Relaxed structures: P63mc MoN(10-10) on I4/mmm Ba2ZnN2(001)

1 cell of MoN(10-10) on 2 of Ba2ZnN2(001), with [1-210] along [1-10]; the film is strained by +4.0% and +2.3% in the plane and −2.3% along its normal. The learned potential PET-MAD placed the film on the substrate, for up to three pairs of terminations. DFT then relaxed up to 6 Å on each side of the interface, with the rest of the substrate held and the rest of the film rigid, and the same atoms of each slab alone.

The interface (16 Ba, 24 Mo, 40 N and 8 Zn atoms), relaxed in r2SCAN+rVV10:
88
Lattice="4.1458 4.1458 0 -4.1458 4.1458 0 0 0 51.84" pbc="T T F"
Ba -4.135 4.144 6.671
Ba 0.011 4.144 6.671
N -2.063 2.071 7.058
N -2.063 6.216 7.058
Zn -2.07 2.073 8.864
Zn -2.07 6.219 8.864
N -2.077 2.079 10.681
N 2.069 2.079 10.681
Ba -0.003 4.145 10.822
Ba 4.143 4.145 10.822
Ba -2.073 2.073 13.256
Ba 2.073 2.073 13.256
N 0 0 13.438
N 0 4.146 13.438
Zn 0 0 15.262
Zn 0 4.146 15.262
N 0 0 17.086
N 0 4.146 17.086
Ba -2.073 2.073 17.268
Ba 2.073 2.073 17.268
Ba 0 0 19.713
Ba 0 4.146 19.713
N -2.073 2.073 19.895
N 2.073 2.073 19.895
Zn -2.073 2.073 21.719
Zn 2.073 2.073 21.719
N -2.073 2.073 23.543
N 2.073 2.073 23.543
Ba 0 0 23.725
Ba 0 4.146 23.725
Ba -2.075 2.082 26.149
Ba -2.066 6.218 26.149
N 0.043 4.086 26.371
N 4.086 4.191 26.369
Zn -0.015 0.057 28.17
Zn 0.058 4.138 28.172
Ba -2.098 2.169 29.821
Ba -1.981 6.193 29.822
N -0.185 0.219 30.027
N 0.215 3.962 30.031
N -2.045 3.961 31.887
Mo -4.01 4.071 31.904
Mo -0.077 4.285 31.908
N -0.187 6.249 31.886
Mo 1.89 1.923 32.896
Mo 1.922 6.045 32.892
N -0.142 1.617 33.23
N 1.614 4.005 33.237
N -1.161 5 34.337
N 0.853 7.135 34.339
Mo 2.837 2.842 35.138
Mo -3.214 5.056 35.068
Mo 0.908 5.078 35.057
Mo -1.309 2.831 35.15
N 0.77 3 35.814
N 2.991 4.915 35.813
N -2.257 3.939 36.703
N -0.206 6.031 36.69
Mo -2.251 6.033 37.375
Mo 1.843 6.015 37.378
Mo 3.912 3.937 37.6
Mo -0.184 3.954 37.6
N -0.197 1.866 38.27
N 1.869 3.951 38.285
N -1.31 5.071 39.128
N 0.91 6.975 39.123
Mo -1.123 3.005 39.906
Mo -3.4 4.884 39.909
Mo 0.744 4.882 39.919
Mo -1.123 7.154 39.923
N 0.916 2.833 40.715
N 2.839 5.063 40.712
N -2.244 3.913 41.569
N -0.224 6.04 41.574
Mo -0.162 3.984 42.318
Mo -0.147 8.123 42.317
Mo -2.271 5.936 42.406
Mo 1.806 6.014 42.406
N -0.222 1.892 43.087
N 1.902 3.913 43.087
N -1.212 4.946 44.207
N 0.806 7.076 44.208
Mo 0.807 0.967 44.624
Mo -1.21 2.743 44.632
Mo 2.754 2.931 44.632
Mo 0.974 4.944 44.619
N 0.784 2.946 45.352
N 2.953 4.923 45.352

The strained slab of P63mc MoN(10-10) alone (24 Mo and 24 N atoms), relaxed in r2SCAN+rVV10:
48
Lattice="4.1458 4.1458 0 -4.1458 4.1458 0 0 0 26.88" pbc="T T F"
N -2.219 3.941 6.798
N -0.207 6.075 6.797
Mo -0.177 4.151 7.503
Mo -2.228 5.949 7.541
Mo 1.801 6.068 7.545
Mo 0.005 8.123 7.504
N -0.209 1.947 7.915
N 1.943 3.942 7.904
N -1.206 4.945 9.068
N 0.799 7.091 9.068
Mo 0.859 0.872 9.773
Mo -1.248 2.864 9.781
Mo 2.859 2.899 9.774
Mo 0.867 5.004 9.765
N 0.781 2.985 10.58
N 2.975 4.923 10.578
N -2.252 3.988 11.425
N -0.161 6.04 11.407
Mo -2.208 6.075 12.119
Mo 1.886 6.058 12.121
Mo -0.141 3.996 12.344
Mo 3.955 3.98 12.344
N -0.154 1.909 13.013
N 1.913 3.993 13.028
N -1.267 5.113 13.871
N 0.954 7.017 13.867
Mo -1.08 3.048 14.649
Mo -3.356 4.926 14.653
Mo 0.787 4.925 14.663
Mo -1.08 7.197 14.667
N 0.96 2.876 15.458
N 2.882 5.105 15.455
N -2.201 3.956 16.312
N -0.181 6.082 16.318
Mo -0.119 4.027 17.062
Mo -2.228 5.979 17.15
Mo 1.849 6.056 17.149
Mo -0.104 8.165 17.061
N -0.179 1.935 17.831
N 1.945 3.955 17.831
N -1.169 4.988 18.951
N 0.85 7.118 18.951
Mo 0.85 1.009 19.367
Mo -1.167 2.786 19.375
Mo 2.797 2.974 19.376
Mo 1.018 4.987 19.363
N 0.827 2.989 20.096
N 2.996 4.965 20.095

The interface (16 Ba, 24 Mo, 40 N and 8 Zn atoms), relaxed in r2SCAN+rVV10:
88
Lattice="4.1458 4.1458 0 -4.1458 4.1458 0 0 0 53.76" pbc="T T F"
Ba -4.135 4.144 7.103
Ba 0.011 4.144 7.103
N -2.063 2.071 7.49
N -2.063 6.216 7.49
Zn -2.07 2.073 9.296
Zn -2.07 6.219 9.296
N -2.077 2.079 11.113
N 2.069 2.079 11.113
Ba -0.003 4.145 11.254
Ba 4.143 4.145 11.254
Ba -2.073 2.073 13.688
Ba 2.073 2.073 13.688
N 0 0 13.869
N 0 4.146 13.869
Zn 0 0 15.694
Zn 0 4.146 15.694
N 0 0 17.518
N 0 4.146 17.518
Ba -2.073 2.073 17.699
Ba 2.073 2.073 17.699
Ba 0 0 20.145
Ba 0 4.146 20.145
N -2.073 2.073 20.326
N 2.073 2.073 20.326
Zn -2.073 2.073 22.151
Zn 2.073 2.073 22.151
N -2.073 2.073 23.975
N 2.073 2.073 23.975
Ba 0 0 24.156
Ba 0 4.146 24.156
Ba -2.062 2.081 26.641
Ba 2.074 2.091 26.637
N -0.06 4.083 26.741
N -0.027 8.164 26.702
Zn 0.081 0.081 28.509
Zn 0.02 4.294 28.553
N 0.208 0.551 30.227
N 0.265 4.618 30.3
Ba -1.88 2.135 30.805
Ba 2.047 2.35 30.782
N 0.443 2.525 33.324
N 2.449 4.664 33.324
Mo 0.252 0.487 34.064
Mo -1.526 2.606 34.139
Mo 2.531 2.701 34.135
Mo 0.407 4.473 34.056
N -1.701 4.694 34.523
N 0.47 6.668 34.523
N -0.6 1.537 35.634
N 1.458 3.625 35.63
Mo -0.585 3.626 36.325
Mo 3.542 3.632 36.329
Mo 1.482 1.498 36.371
Mo 1.417 5.701 36.37
N -2.684 3.616 37.152
N -0.608 5.682 37.16
N 0.339 2.659 38.005
N 2.573 4.565 38.004
Mo 0.528 0.596 38.794
Mo -1.748 2.474 38.798
Mo 2.395 2.473 38.808
Mo 0.529 4.745 38.811
N -1.585 4.566 39.599
N 0.341 6.808 39.589
N -0.621 1.54 40.435
N 1.45 3.606 40.449
Mo 1.422 1.533 41.118
Mo 1.474 5.696 41.116
Mo -0.655 3.601 41.341
Mo 3.541 3.617 41.341
N -2.701 3.612 42.041
N -0.623 5.681 42.029
N 0.474 2.504 42.888
N 2.418 4.714 42.889
Mo 0.317 0.448 43.668
Mo -1.568 2.626 43.669
Mo 2.54 2.667 43.66
Mo 0.356 4.551 43.661
N -1.72 4.703 44.405
N 0.466 6.659 44.407
N -0.627 1.537 45.556
N 1.444 3.607 45.556
Mo -0.677 3.661 45.898
Mo -0.577 7.701 45.895
Mo -2.576 5.559 46
Mo 1.322 5.803 46.001
N -2.701 3.605 46.678
N -0.627 5.681 46.677

The strained slab of P63mc MoN(10-10) alone (24 Mo and 24 N atoms), relaxed in r2SCAN+rVV10:
48
Lattice="4.1458 4.1458 0 -4.1458 4.1458 0 0 0 26.88" pbc="T T F"
N 0.417 2.518 6.787
N 2.439 4.641 6.787
Mo 0.241 0.465 7.522
Mo -1.53 2.544 7.52
Mo 2.467 2.697 7.516
Mo 0.384 4.463 7.519
N -1.724 4.658 7.907
N 0.433 6.646 7.906
N -0.647 1.505 9.057
N 1.427 3.577 9.054
Mo -0.643 3.578 9.741
Mo 3.494 3.575 9.742
Mo 1.46 1.478 9.787
Mo 1.396 5.679 9.787
N -2.718 3.578 10.567
N -0.646 5.65 10.575
N 0.311 2.627 11.42
N 2.541 4.536 11.419
Mo 0.498 0.565 12.213
Mo -1.778 2.444 12.217
Mo 2.365 2.443 12.227
Mo 0.498 4.715 12.231
N -1.615 4.535 13.018
N 0.31 6.778 13.008
N -0.651 1.509 13.854
N 1.42 3.576 13.869
Mo 1.392 1.502 14.538
Mo 1.443 5.666 14.535
Mo -0.686 3.571 14.76
Mo 3.51 3.587 14.761
N -0.653 5.651 15.449
N -2.731 3.581 15.46
N 0.443 2.474 16.308
N 2.387 4.684 16.308
Mo 0.287 0.418 17.088
Mo -1.598 2.596 17.089
Mo 2.51 2.637 17.079
Mo 0.326 4.52 17.081
N -1.75 4.672 17.824
N 0.435 6.628 17.827
N -0.658 1.507 18.975
N 1.413 3.577 18.976
Mo -0.708 3.631 19.317
Mo -0.608 7.671 19.314
Mo -2.606 5.529 19.419
Mo 1.292 5.773 19.421
N -2.731 3.575 20.098
N -0.657 5.651 20.096
